Relaxed point defects in Ba3Ge4S (I4/mcm)

Each is one defect in a periodic cell, named by the atoms that it adds and removes. Nearby atoms may have rearranged, and its site needn't be the most stable one. Unless it was free, the lattice is the bulk crystal's, which may come from another functional.

Ba in place of one S atom (Ba25Ge32S7, charge +2, atomic moments summing to 0.7 μB), loosely relaxed in r2SCAN:
64
Lattice="-8.7635 -8.7635 0 8.7635 -8.7635 0 0 0 12.6647" pbc="T T T"
Ba 1.802 -14.627 0.007
Ba -5.957 -10.256 0.037
S -4.369 -4.393 0.004
Ba -1.678 -3.141 0.093
Ge 5.431 -9.49 2.117
Ge -0.881 -14.217 2.194
Ge 0.919 -12.266 2.258
Ge -3.429 -9.674 2.303
Ge -5.304 -7.817 2.347
Ge 0.891 -3.454 2.312
Ge 3.386 -7.78 2.374
Ge -0.938 -5.396 2.385
Ba -4.427 -13.056 3.19
Ba 0.002 -8.811 3.152
Ba -4.365 -4.401 3.199
Ba -8.663 -8.81 3.312
Ge 0.947 -14.136 3.942
Ge -0.969 -12.341 3.916
Ge 3.612 -9.757 3.898
Ge -5.255 -9.691 4.026
Ge -3.397 -7.828 4.003
Ge 5.355 -7.788 3.953
Ge 0.952 -5.355 4.011
Ge -0.937 -3.497 4.032
Ba -1.6 -14.732 6.297
Ba 1.602 -11.624 6.312
Ba -2.762 -10.37 6.336
Ba 5.979 -10.402 6.307
S -8.723 -8.802 6.252
S 0.072 -8.848 6.333
Ba -5.894 -7.164 6.29
Ba 2.824 -7.201 6.324
Ba -1.557 -6.003 6.348
S -4.373 -4.389 6.326
S 4.399 -4.402 6.319
Ba 1.624 -2.852 6.272
Ge -5.292 -9.675 8.6
Ge -3.429 -7.828 8.628
Ge 5.356 -7.827 8.644
Ge -0.949 -3.451 8.626
Ge 0.918 -14.131 8.658
Ge 3.555 -9.759 8.705
Ge 0.984 -5.232 8.702
Ge -0.989 -12.342 8.762
Ba -8.63 -8.803 9.163
Ba -4.446 -13.049 9.446
Ba -0.002 -8.806 9.494
Ba -4.362 -4.413 9.465
Ge -3.461 -9.694 10.317
Ge -5.333 -7.839 10.325
Ge 3.417 -7.817 10.264
Ge -0.952 -5.314 10.302
Ge 0.964 -12.278 10.355
Ge 5.407 -9.595 10.436
Ge 0.822 -3.346 10.411
Ge -0.838 -14.224 10.476
Ba 7.871 -8.518 12.473
Ba -1.577 -11.551 12.643
S 0.014 -8.786 12.648
Ba -2.777 -7.243 12.631
Ba 5.325 -6.714 12.635
Ba 1.458 -5.939 12.631
S -4.573 -12.879 12.651
Ba 2.809 -10.326 12.661

Ba in place of one S atom (Ba25Ge32S7, charge +4), loosely relaxed in r2SCAN:
64
Lattice="-8.7635 -8.7635 0 8.7635 -8.7635 0 0 0 12.6647" pbc="T T T"
S 4.281 -13.226 0.026
Ba 2.796 -10.322 0.023
Ba 5.521 -6.726 0.017
Ba 1.717 -14.623 0.051
Ba -5.844 -10.371 0.102
Ba -1.867 -3.267 0.305
Ge 5.488 -9.447 2.087
Ge -0.894 -14.182 2.238
Ge 0.91 -12.242 2.26
Ge -3.41 -9.69 2.306
Ge -5.334 -7.858 2.327
Ge 3.44 -7.781 2.309
Ge 0.846 -3.462 2.294
Ge -0.939 -5.46 2.434
Ba 0.034 -8.819 3.148
Ba 4.336 -13.182 3.224
Ba -4.404 -13.088 3.202
Ba -8.699 -8.777 3.247
Ge 3.639 -9.764 3.834
Ge -0.958 -12.293 3.932
Ge 0.953 -14.099 3.951
Ge -5.249 -9.713 4.016
Ge -3.406 -7.821 3.97
Ge 5.357 -7.779 3.95
Ge 0.96 -5.301 4.033
Ge -0.975 -3.512 4.026
S -8.722 -8.768 6.084
Ba -5.872 -7.145 6.226
Ba 1.638 -2.83 6.226
Ba -1.597 -14.716 6.264
S -4.363 -13.155 6.328
Ba 1.605 -11.591 6.311
Ba -2.747 -10.365 6.317
Ba 5.975 -10.369 6.282
S -4.366 -4.367 6.346
S 0.075 -8.769 6.358
Ba 2.863 -7.174 6.354
Ba -1.561 -5.953 6.417
Ge 0.934 -14.114 8.602
Ge -5.254 -9.685 8.569
Ge 3.555 -9.696 8.691
Ge -3.502 -7.779 8.72
Ge 5.461 -7.826 8.722
Ge -1.003 -3.329 8.687
Ge -1.013 -12.387 8.769
Ba -8.482 -8.745 8.892
Ge 1.002 -5.012 8.864
Ba 4.341 -13.17 9.492
Ba -4.419 -13.057 9.452
Ba 0.016 -8.803 9.524
Ge -3.474 -9.729 10.325
Ge 3.491 -7.785 10.311
Ge -0.809 -14.323 10.426
Ge 0.953 -12.323 10.358
Ge 5.359 -9.691 10.427
Ge -5.406 -7.949 10.397
Ge -1.017 -5.2 10.359
Ge 0.635 -3.156 10.597
Ba 7.918 -8.939 12.028
Ba -1.544 -11.559 12.625
S 0.013 -8.78 12.645
Ba -2.8 -7.27 12.631
Ba 1.476 -5.941 12.607
S -4.522 -12.953 12.654

Ba in place of one S atom (Ba25Ge32S7, charge -2, atomic moments summing to 0.8 μB), relaxed in r2SCAN:
64
Lattice="-8.7635 -8.7635 0 8.7635 -8.7635 0 0 0 12.6647" pbc="T T T"
Ba -5.82 -10.498 0.009
Ba -1.758 -2.972 0.001
Ge 5.405 -9.653 2.224
Ge 0.873 -3.363 2.232
Ge -0.903 -14.173 2.255
Ge 0.9 -12.232 2.281
Ge -3.468 -9.677 2.289
Ge -5.396 -7.853 2.274
Ge 3.464 -7.852 2.295
Ge -0.934 -5.316 2.318
Ba 4.38 -13.111 3.171
Ba 0.014 -8.77 3.167
Ba 4.366 -4.378 3.172
Ba 8.755 -8.761 3.352
Ge 0.918 -14.079 3.997
Ge -0.958 -12.221 3.988
Ge -5.304 -9.671 4.019
Ge 3.466 -9.701 4.012
Ge -3.44 -7.797 3.964
Ge 5.323 -7.836 3.991
Ge 0.947 -5.303 3.98
Ge -0.924 -3.445 4.012
Ba -1.617 -14.72 6.31
S 4.375 -13.146 6.317
Ba 1.56 -11.55 6.31
Ba 5.945 -10.379 6.303
Ba -2.79 -10.336 6.309
S -0.002 -8.77 6.321
S 8.759 -8.765 6.31
Ba -5.957 -7.151 6.317
Ba 2.776 -7.193 6.326
Ba -1.572 -5.986 6.326
S 4.374 -4.383 6.317
Ba 1.604 -2.81 6.312
Ge 0.903 -14.092 8.618
Ge -5.343 -9.687 8.636
Ge 5.292 -7.854 8.606
Ge -3.481 -7.829 8.62
Ge 0.948 -5.31 8.648
Ge -0.927 -3.451 8.624
Ge -0.963 -12.234 8.659
Ge 3.444 -9.741 8.677
Ba -0.005 -0.007 9.265
Ba -0.033 -8.764 9.47
Ba -4.397 -4.423 9.462
Ba 4.374 -4.375 9.463
Ge 0.919 -12.227 10.322
Ge -3.49 -9.677 10.338
Ge 3.452 -7.842 10.335
Ge -0.922 -5.296 10.343
Ge -0.891 -14.177 10.403
Ge 5.393 -9.655 10.37
Ge -5.425 -7.868 10.401
Ge 0.88 -3.353 10.378
Ba 1.745 -14.576 12.643
S 4.371 -13.147 12.648
Ba 2.8 -10.327 12.645
S -0.008 -8.766 12.648
Ba 8.709 -8.756 12.636
Ba -2.815 -7.202 12.646
Ba 5.769 -7.001 12.63
Ba 1.544 -5.958 12.641
Ba -1.567 -11.569 12.651
S 4.363 -4.37 12.65

Ba in place of one S atom (Ba25Ge32S7, charge -4), relaxed in r2SCAN:
64
Lattice="-8.7635 -8.7635 0 8.7635 -8.7635 0 0 0 12.6647" pbc="T T T"
Ba -1.587 -11.559 0.007
Ba -5.852 -10.501 0.02
Ba -2.812 -7.187 0.012
Ge -0.9 -14.191 2.241
Ge 5.405 -9.648 2.213
Ge 0.876 -3.337 2.198
Ge 0.898 -12.249 2.27
Ge -3.477 -9.673 2.284
Ge 3.467 -7.859 2.279
Ge -5.424 -7.849 2.257
Ge -0.925 -5.305 2.311
Ba 4.382 -13.131 3.167
Ba -0.002 -8.766 3.179
Ba 4.365 -4.369 3.169
Ba -8.739 -8.758 3.365
Ge 0.9 -14.073 4.014
Ge -0.969 -12.187 3.982
Ge -5.308 -9.653 4.03
Ge 3.454 -9.701 4.018
Ge -3.42 -7.791 3.97
Ge 5.311 -7.842 3.996
Ge 0.963 -5.299 3.978
Ge -0.903 -3.438 4.016
Ba -1.627 -14.724 6.315
S 4.375 -13.148 6.317
Ba 1.559 -11.54 6.321
Ba 5.945 -10.386 6.323
Ba -2.779 -10.335 6.283
S -0.008 -8.774 6.315
Ba -5.958 -7.148 6.308
Ba -1.571 -6 6.311
S 4.374 -4.386 6.318
Ba 1.612 -2.812 6.319
S -0.004 -0.006 6.315
Ba 2.763 -7.203 6.355
Ge 0.891 -14.099 8.623
Ge -5.332 -9.684 8.637
Ge 5.294 -7.881 8.597
Ge -3.469 -7.833 8.605
Ge 0.952 -5.357 8.65
Ge -0.911 -3.46 8.608
Ge -0.978 -12.241 8.654
Ge 3.409 -9.744 8.665
Ba 8.721 -8.776 9.267
Ba -0.016 -8.772 9.452
Ba -4.388 -4.396 9.466
Ba 4.37 -4.39 9.467
Ge 0.908 -12.228 10.326
Ge 3.453 -7.848 10.337
Ge -0.898 -14.198 10.435
Ge -3.492 -9.664 10.356
Ge 5.413 -9.666 10.388
Ge -5.423 -7.865 10.407
Ge -0.915 -5.278 10.357
Ge 0.886 -3.339 10.383
S 4.38 -13.141 12.65
Ba 2.796 -10.338 12.614
S -0.011 -8.767 12.647
Ba 8.735 -8.734 12.649
Ba 5.801 -7.003 12.611
Ba 1.562 -5.97 12.622
Ba -1.759 -2.903 12.639
Ba 1.755 -14.615 12.655
S 4.363 -4.367 12.652

Ba in place of one S atom (Ba25Ge32S7, charge +3, atomic moments summing to 0.3 μB), loosely relaxed in r2SCAN:
64
Lattice="-8.7635 -8.7635 0 8.7635 -8.7635 0 0 0 12.6647" pbc="T T T"
Ba 1.799 -14.615 0.008
S -4.59 -12.881 0.011
Ba 2.794 -10.336 0.005
S -4.382 -4.403 0.009
Ba -5.929 -10.266 0.071
Ba 5.294 -6.682 0.201
Ba -1.712 -3.118 0.172
Ge 5.391 -9.484 2.136
Ge -0.87 -14.224 2.196
Ge 0.913 -12.273 2.245
Ge -3.419 -9.674 2.302
Ge -5.296 -7.808 2.347
Ge 0.888 -3.48 2.325
Ge 3.322 -7.812 2.42
Ge -0.955 -5.426 2.403
Ba -4.432 -13.038 3.228
Ba -8.689 -8.817 3.218
Ba -0.007 -8.831 3.155
Ba -4.384 -4.393 3.197
Ge 0.947 -14.13 3.942
Ge -0.975 -12.336 3.9
Ge 3.606 -9.761 3.944
Ge -5.253 -9.684 4.015
Ge -3.379 -7.82 3.986
Ge 5.329 -7.775 3.966
Ge 0.944 -5.358 4.016
Ge -0.958 -3.513 4.031
S -8.717 -8.795 6.127
Ba -5.879 -7.152 6.237
Ba 1.635 -2.859 6.216
Ba -1.596 -14.746 6.285
Ba 1.603 -11.619 6.327
Ba -2.745 -10.376 6.312
Ba 5.99 -10.39 6.304
S 0.073 -8.821 6.346
S -4.371 -4.378 6.337
S 4.403 -4.402 6.341
Ba 2.843 -7.191 6.381
Ba -1.558 -5.991 6.367
Ge -5.237 -9.688 8.563
Ge -0.95 -3.414 8.649
Ge 0.931 -14.157 8.66
Ge -0.987 -12.363 8.745
Ge 3.552 -9.715 8.723
Ge -3.453 -7.806 8.661
Ge 5.475 -7.828 8.739
Ge 0.992 -5.171 8.753
Ba -8.473 -8.885 8.956
Ba -4.439 -13.061 9.472
Ba 0.021 -8.796 9.507
Ba -4.372 -4.405 9.48
Ge 0.958 -12.296 10.348
Ge -3.444 -9.718 10.312
Ge -5.348 -7.899 10.339
Ge 3.51 -7.791 10.328
Ge -0.978 -5.275 10.322
Ge -0.885 -14.254 10.427
Ge 5.392 -9.7 10.431
Ge 0.77 -3.312 10.491
Ba 7.803 -8.419 12.052
Ba -1.576 -11.558 12.641
S 0.005 -8.794 12.646
Ba -2.782 -7.239 12.63
Ba 1.444 -5.948 12.629

Ba in place of one S atom (Ba25Ge32S7, charge +1, atomic moments summing to 1.1 μB), loosely relaxed in r2SCAN:
64
Lattice="-8.7635 -8.7635 0 8.7635 -8.7635 0 0 0 12.6647" pbc="T T T"
Ba 5.253 -6.758 0.017
Ba -1.622 -3.053 0.003
Ge 5.395 -9.523 2.146
Ge -0.841 -14.241 2.197
Ge 0.937 -12.274 2.271
Ge -3.472 -9.673 2.274
Ge -5.33 -7.8 2.348
Ge 0.88 -3.45 2.287
Ge 3.349 -7.813 2.405
Ge -0.953 -5.371 2.367
Ba -4.434 -13.043 3.185
Ba -0.018 -8.834 3.152
Ba -4.346 -4.392 3.169
Ba 0.079 -0.086 3.384
Ge -0.979 -12.359 3.906
Ge 0.96 -14.129 3.972
Ge 3.593 -9.757 3.963
Ge -5.273 -9.677 4.029
Ge -3.391 -7.839 3.994
Ge 5.348 -7.788 3.959
Ge 0.967 -5.345 3.981
Ge -0.921 -3.5 4.04
Ba -1.594 -14.751 6.321
Ba 1.612 -11.631 6.314
Ba -2.779 -10.38 6.317
Ba 5.987 -10.394 6.314
S 0.068 -8.868 6.316
S -8.723 -8.802 6.311
Ba -5.909 -7.177 6.317
Ba 2.826 -7.223 6.333
Ba -1.554 -6.03 6.326
S -4.353 -4.393 6.314
S 4.389 -4.41 6.322
Ba 1.615 -2.85 6.317
Ge 0.934 -14.12 8.625
Ge -5.294 -9.687 8.62
Ge -3.414 -7.854 8.604
Ge 5.333 -7.821 8.637
Ge 0.951 -5.34 8.648
Ge -0.935 -3.488 8.607
Ge 3.568 -9.787 8.735
Ge -0.992 -12.338 8.755
Ba -8.676 -8.849 9.252
Ba -4.441 -13.057 9.458
Ba -0.027 -8.814 9.48
Ba -4.348 -4.417 9.459
Ge 3.383 -7.799 10.245
Ge 0.97 -12.273 10.334
Ge -3.46 -9.679 10.334
Ge -5.326 -7.807 10.303
Ge -0.939 -5.342 10.296
Ge 0.887 -3.423 10.335
Ge -0.828 -14.233 10.442
Ge 5.43 -9.521 10.472
Ba 1.859 -14.606 12.65
Ba -1.583 -11.582 12.645
Ba 2.808 -10.339 12.63
Ba -6.023 -10.238 12.642
S -0.002 -8.798 12.647
Ba 8.006 -8.158 12.555
Ba -2.791 -7.223 12.643
Ba 1.454 -5.953 12.637
S -4.325 -4.351 12.642
S -4.575 -12.874 12.654

Ba in place of one S atom (Ba25Ge32S7, charge -1, atomic moments summing to 0.4 μB), relaxed in r2SCAN:
64
Lattice="-8.7635 -8.7635 0 8.7635 -8.7635 0 0 0 12.6647" pbc="T T T"
Ba -5.817 -10.469 0.014
Ba -1.789 -2.949 0.007
Ge -0.886 -14.18 2.25
Ge 5.393 -9.656 2.23
Ge 0.859 -3.362 2.238
Ge 0.912 -12.237 2.283
Ge -3.455 -9.668 2.294
Ge -5.374 -7.837 2.29
Ge 3.458 -7.847 2.299
Ge -0.945 -5.313 2.316
Ba 4.382 -13.117 3.166
Ba 0.016 -8.773 3.155
Ba 4.37 -4.383 3.164
Ba 8.754 -8.761 3.335
Ge 0.929 -14.087 3.993
Ge -0.964 -12.249 3.971
Ge -5.299 -9.669 4.014
Ge 3.458 -9.696 4.008
Ge -3.427 -7.8 3.978
Ge 5.324 -7.837 3.986
Ge 0.95 -5.291 3.965
Ge -0.934 -3.448 4.011
Ba -1.613 -14.729 6.308
S 4.375 -13.145 6.317
Ba 1.561 -11.556 6.3
Ba 5.951 -10.374 6.301
Ba -2.79 -10.345 6.314
S -0.001 -8.769 6.323
S 8.76 -8.765 6.302
Ba -5.962 -7.155 6.316
Ba 2.779 -7.184 6.323
Ba -1.572 -5.978 6.341
S 4.373 -4.382 6.317
Ba 1.597 -2.802 6.308
Ge 0.913 -14.09 8.616
Ge -5.345 -9.687 8.64
Ge 5.289 -7.855 8.614
Ge -3.474 -7.835 8.623
Ge -0.943 -3.441 8.63
Ge -0.968 -12.247 8.678
Ge 3.437 -9.736 8.67
Ge 0.953 -5.275 8.664
Ba -0.005 -0.008 9.262
Ba -4.393 -13.132 9.469
Ba -0.033 -8.761 9.484
Ba -4.399 -4.417 9.468
Ge 0.932 -12.235 10.326
Ge -3.485 -9.683 10.337
Ge 3.446 -7.85 10.336
Ge -0.936 -5.29 10.34
Ge -0.873 -14.182 10.398
Ge 5.38 -9.666 10.36
Ge -5.413 -7.866 10.394
Ge 0.858 -3.342 10.386
Ba 1.763 -14.612 12.643
S 4.366 -13.152 12.649
Ba -1.553 -11.578 12.648
S -0.006 -8.767 12.649
Ba 8.708 -8.763 12.623
Ba -2.8 -7.193 12.638
Ba 5.765 -7.02 12.633
Ba 1.531 -5.95 12.643
S 4.363 -4.368 12.65
Ba 2.788 -10.338 12.653

Ba in place of one S atom (Ba25Ge32S7, charge -3, atomic moments summing to 0.4 μB), relaxed in r2SCAN:
64
Lattice="-8.7635 -8.7635 0 8.7635 -8.7635 0 0 0 12.6647" pbc="T T T"
Ba -5.865 -10.49 0.002
Ge 5.405 -9.656 2.222
Ge 0.879 -3.35 2.228
Ge -0.899 -14.179 2.255
Ge 0.897 -12.232 2.28
Ge -3.477 -9.662 2.28
Ge 3.464 -7.859 2.283
Ge -5.415 -7.842 2.267
Ge -0.932 -5.308 2.311
Ba 4.383 -13.121 3.162
Ba 0.009 -8.765 3.175
Ba 4.364 -4.379 3.16
Ba -8.755 -8.758 3.357
Ge 0.916 -14.072 4.004
Ge -0.973 -12.217 3.985
Ge -5.303 -9.653 4.023
Ge 3.45 -9.702 4.014
Ge -3.418 -7.792 3.972
Ge 5.315 -7.842 3.994
Ge 0.958 -5.3 3.976
Ge -0.914 -3.444 4.016
Ba -1.618 -14.727 6.314
S 4.374 -13.147 6.318
Ba 1.555 -11.538 6.309
Ba 5.94 -10.375 6.315
Ba -2.787 -10.326 6.301
S -0.012 -8.774 6.315
Ba -5.955 -7.156 6.315
Ba 2.764 -7.207 6.331
Ba -1.569 -5.998 6.322
S 4.375 -4.384 6.317
Ba 1.602 -2.809 6.318
S -0.006 -0.005 6.318
Ge 0.899 -14.089 8.618
Ge -5.339 -9.687 8.643
Ge 5.283 -7.877 8.603
Ge -3.471 -7.831 8.616
Ge 0.956 -5.334 8.642
Ge -0.922 -3.464 8.615
Ge -0.976 -12.24 8.663
Ge 3.399 -9.74 8.66
Ba 8.736 -8.779 9.281
Ba -0.03 -8.768 9.458
Ba -4.39 -4.405 9.472
Ba 4.371 -4.382 9.472
Ge 0.918 -12.224 10.325
Ge 3.455 -7.861 10.344
Ge -0.913 -5.294 10.347
Ge -0.891 -14.189 10.408
Ge -3.489 -9.671 10.352
Ge 5.399 -9.678 10.367
Ge -5.422 -7.863 10.407
Ge 0.891 -3.358 10.364
S 4.384 -13.138 12.649
Ba 2.798 -10.344 12.633
S -0.01 -8.766 12.648
Ba 5.81 -7.023 12.628
Ba 1.552 -5.958 12.637
S 4.367 -4.371 12.649
Ba -1.747 -2.896 12.641
Ba -0.025 -17.484 12.651
Ba 1.755 -14.612 12.654
Ba -1.574 -11.573 12.656
Ba -2.813 -7.181 12.659

Ge in place of one Ba atom (Ba23Ge33S8, charge +2), relaxed in r2SCAN:
64
Lattice="-8.7635 -8.7635 0 8.7635 -8.7635 0 0 0 12.6647" pbc="T T T"
S 4.316 -13.04 0.008
S -0.002 -0.018 0.003
Ge -3.349 -9.584 2.159
Ge -5.223 -7.728 2.182
Ge -0.922 -14.057 2.318
Ge 0.937 -12.207 2.323
Ge 5.312 -9.654 2.325
Ge 3.43 -7.775 2.378
Ge -1.069 -5.465 2.509
Ge 1.039 -3.37 2.487
Ba -0.039 -17.435 3.149
Ba -4.28 -13.172 3.149
Ba 4.324 -13.113 3.118
Ba 0.024 -8.824 3.112
Ge -5.339 -9.722 3.736
Ge -3.404 -7.789 3.897
Ge 1.023 -5.4 3.882
Ge -1.018 -3.374 3.859
Ge 0.943 -14.068 4.01
Ge -0.907 -12.219 4.033
Ge 3.474 -9.668 4.038
Ge 5.331 -7.811 4.035
Ba -1.584 -14.732 6.347
S -4.379 -13.091 6.327
Ba 1.613 -11.532 6.341
Ba -2.773 -10.343 6.319
Ba 5.971 -10.349 6.34
S -8.713 -8.763 6.325
S -0.015 -8.75 6.329
Ba -5.963 -7.156 6.319
Ba 2.801 -7.174 6.341
S -4.367 -4.399 6.33
Ba 1.65 -2.73 6.339
Ba -1.628 -6.013 6.379
Ge 0.933 -14.056 8.633
Ge 5.309 -7.837 8.613
Ge -0.93 -12.2 8.658
Ge 3.445 -9.695 8.665
Ge -3.478 -7.857 8.684
Ge 0.985 -5.339 8.705
Ge -0.962 -3.401 8.682
Ge -5.381 -9.755 8.917
Ba -0.042 -17.47 9.51
Ba -4.321 -13.194 9.507
Ba 4.373 -13.147 9.554
Ba 0.003 -8.769 9.551
Ge -1.02 -5.378 10.234
Ge 0.972 -3.398 10.248
Ge 0.961 -12.194 10.316
Ge 5.355 -9.696 10.307
Ge 3.49 -7.829 10.343
Ge -0.905 -14.056 10.35
Ge -3.358 -9.634 10.429
Ge -5.225 -7.751 10.459
Ba -1.538 -11.538 12.648
Ge -3.436 -7.83 12.601
Ba 1.559 -6.053 12.618
Ba 1.606 -14.687 12.651
Ba -6.03 -10.414 12.656
Ba 2.819 -10.324 12.657
S 0.102 -8.825 12.662
Ba 5.979 -7.161 12.66
S 4.367 -4.381 12.663
Ba -1.672 -2.821 12.657

Ge in place of one Ba atom (Ba23Ge33S8, charge -2), loosely relaxed in r2SCAN:
64
Lattice="-8.7635 -8.7635 0 8.7635 -8.7635 0 0 0 12.6647" pbc="T T T"
Ba 1.711 -14.741 0.022
Ba 2.857 -10.289 0.001
Ge -3.588 -7.987 0.179
Ge -0.911 -14.045 2.332
Ge 0.952 -12.185 2.339
Ge -3.379 -9.783 2.253
Ge 5.352 -9.654 2.324
Ge -5.388 -7.776 2.266
Ge 3.478 -7.781 2.343
Ge -0.944 -5.31 2.319
Ge 0.934 -3.448 2.318
Ba -0.091 -8.711 3.069
Ba -4.32 -4.469 3.07
Ba -4.343 -13.079 3.162
Ba -8.702 -8.746 3.159
Ge -5.367 -9.774 3.904
Ge -3.496 -7.908 3.928
Ge 0.946 -14.05 4.034
Ge -0.93 -12.175 4.019
Ge 3.472 -9.676 3.999
Ge 5.349 -7.804 4.024
Ge 0.96 -5.305 3.999
Ge -0.894 -3.437 4.031
S 0.002 -17.509 6.332
Ba -1.565 -14.713 6.332
S -4.365 -13.144 6.339
Ba 1.604 -11.539 6.301
Ba 5.977 -10.353 6.309
Ba -2.823 -10.347 6.346
S -0.021 -8.759 6.304
Ba -5.961 -7.194 6.3
Ba 2.79 -7.168 6.312
Ba -1.586 -5.97 6.307
S -4.374 -4.397 6.298
Ba 1.612 -2.77 6.341
Ge 0.959 -14.07 8.642
Ge -0.898 -12.207 8.63
Ge 5.32 -7.809 8.591
Ge 0.919 -5.304 8.604
Ge -0.93 -3.451 8.623
Ge 3.455 -9.675 8.652
Ge -3.497 -7.845 8.689
Ge -5.36 -9.706 8.802
Ba 0.023 -17.485 9.498
Ba -4.344 -13.121 9.496
Ba -0.058 -8.713 9.549
Ba -4.34 -4.436 9.547
Ge 0.979 -12.182 10.313
Ge 5.363 -9.658 10.296
Ge 3.495 -7.794 10.324
Ge -0.949 -5.332 10.325
Ge 0.934 -3.461 10.302
Ge -0.879 -14.031 10.369
Ge -3.367 -9.65 10.434
Ge -5.28 -7.741 10.458
S 4.328 -12.969 12.644
Ba -6.04 -10.424 12.644
S 0.176 -8.807 12.641
Ba -1.59 -11.422 12.662
S 8.749 -8.775 12.656
Ba 5.999 -7.145 12.659
Ba 1.521 -5.986 12.652
S 4.377 -4.393 12.65
Ba -1.608 -2.859 12.655

Ge in place of one Ba atom (Ba23Ge33S8, charge -4), loosely relaxed in r2SCAN:
64
Lattice="-8.7635 -8.7635 0 8.7635 -8.7635 0 0 0 12.6647" pbc="T T T"
Ba -1.582 -11.532 0.009
Ba 1.597 -5.969 0.02
S -4.356 -4.365 0.011
Ba -1.544 -2.728 0.032
Ba 1.558 -14.735 0.113
Ba 6.001 -7.162 0.12
Ba -6.11 -10.288 0.24
Ba 2.911 -10.272 0.164
Ge 0.926 -12.113 2.318
Ge -3.363 -9.629 2.312
Ge -0.915 -5.502 2.305
Ge 0.84 -3.527 2.298
Ge -0.958 -14.02 2.373
Ge 5.835 -9.708 2.397
Ge -5.247 -7.751 2.36
Ge 3.202 -7.629 2.451
Ba 0.037 -8.689 3.142
Ba -4.314 -4.378 3.193
Ba 4.271 -4.36 3.151
Ge -0.467 -1.494 3.271
Ge 3.62 -9.688 3.829
Ge 5.354 -7.715 3.783
Ge -5.288 -9.653 3.95
Ge 0.951 -14.03 3.956
Ge -0.905 -12.116 4.022
Ge -3.373 -7.822 4.033
Ge 0.901 -5.411 4.049
Ge -1.184 -3.753 4.169
Ba 6.1 -10.296 6.084
Ba 1.461 -2.656 6.069
Ba -1.566 -14.731 6.209
Ba 2.839 -7.173 6.157
S -4.404 -13.093 6.301
Ba 1.629 -11.524 6.276
Ba -2.787 -10.342 6.323
S 0.035 -8.774 6.339
Ba -6.035 -7.165 6.258
S 4.331 -13.151 6.375
Ba -1.596 -5.997 6.421
S 0.01 -17.377 6.488
Ge 0.927 -14.029 8.635
Ge -5.339 -9.669 8.627
Ge 3.502 -9.66 8.59
Ge 5.322 -7.805 8.607
Ge 0.97 -5.235 8.581
Ge -0.905 -3.395 8.628
Ge -0.92 -12.17 8.67
Ge -3.464 -7.832 8.678
Ba -0.006 -17.503 9.512
Ba 4.374 -13.083 9.502
Ba 0.075 -8.759 9.492
Ba 4.358 -4.371 9.481
Ge -3.493 -9.728 10.35
Ge 5.331 -9.65 10.335
Ge 3.469 -7.824 10.337
Ge -0.903 -5.291 10.298
Ge 0.947 -3.435 10.343
Ge -0.904 -14.035 10.371
Ge 0.965 -12.181 10.367
Ge -5.331 -7.86 10.381
S 0.004 -17.42 12.548
S 0.022 -8.778 12.619
Ba -2.766 -7.168 12.615
S -4.381 -13.085 12.656

Ge in place of one Ba atom (Ba23Ge33S8, charge +1, atomic moments summing to 0.5 μB), relaxed in r2SCAN:
64
Lattice="-8.7635 -8.7635 0 8.7635 -8.7635 0 0 0 12.6647" pbc="T T T"
S 4.307 -13.045 0.006
Ba -1.648 -2.848 0.004
S 0.001 -0.007 0.001
Ge -3.355 -9.589 2.165
Ge -5.23 -7.733 2.187
Ge -0.925 -14.062 2.323
Ge 0.939 -12.204 2.326
Ge 5.315 -9.659 2.321
Ge 3.446 -7.794 2.355
Ge -1.001 -5.387 2.404
Ge 0.978 -3.422 2.398
Ba 4.381 -13.125 3.114
Ba 0.014 -8.766 3.109
Ba -4.331 -13.175 3.151
Ba 8.725 -8.724 3.15
Ge -5.342 -9.724 3.741
Ge -3.427 -7.813 3.917
Ge 0.946 -14.072 4.006
Ge -0.909 -12.218 4.031
Ge 3.471 -9.672 4.029
Ge 5.33 -7.812 4.028
Ge 0.983 -5.35 3.956
Ge -0.959 -3.415 3.957
Ba -1.583 -14.731 6.346
S -4.372 -13.093 6.33
Ba 1.612 -11.532 6.337
Ba 5.974 -10.354 6.335
Ba -2.774 -10.343 6.322
S -8.714 -8.754 6.328
S -0.017 -8.755 6.33
Ba -5.963 -7.156 6.321
Ba 2.793 -7.169 6.343
S -4.372 -4.4 6.331
Ba 1.619 -2.76 6.33
Ba -1.596 -5.979 6.358
Ge 0.935 -14.056 8.634
Ge 5.31 -7.838 8.615
Ge -0.932 -12.197 8.66
Ge 3.446 -9.697 8.668
Ge -3.471 -7.85 8.684
Ge 0.955 -5.303 8.656
Ge -0.939 -3.418 8.657
Ge -5.371 -9.74 8.898
Ba 8.72 -8.743 9.511
Ba 4.404 -4.428 9.508
Ba 0 -8.729 9.554
Ba -4.35 -4.384 9.556
Ge -0.906 -14.058 10.348
Ge 0.963 -12.19 10.313
Ge 5.345 -9.688 10.32
Ge 3.486 -7.826 10.345
Ge -0.983 -5.348 10.284
Ge 0.946 -3.427 10.296
Ge -3.358 -9.636 10.424
Ge -5.223 -7.75 10.457
Ba -1.535 -11.543 12.648
Ge -3.435 -7.835 12.613
Ba 1.535 -6.028 12.635
Ba 1.601 -14.682 12.652
Ba -6.041 -10.423 12.656
Ba 2.819 -10.327 12.659
S 0.1 -8.834 12.662
Ba 5.979 -7.162 12.659
S 4.378 -4.378 12.662
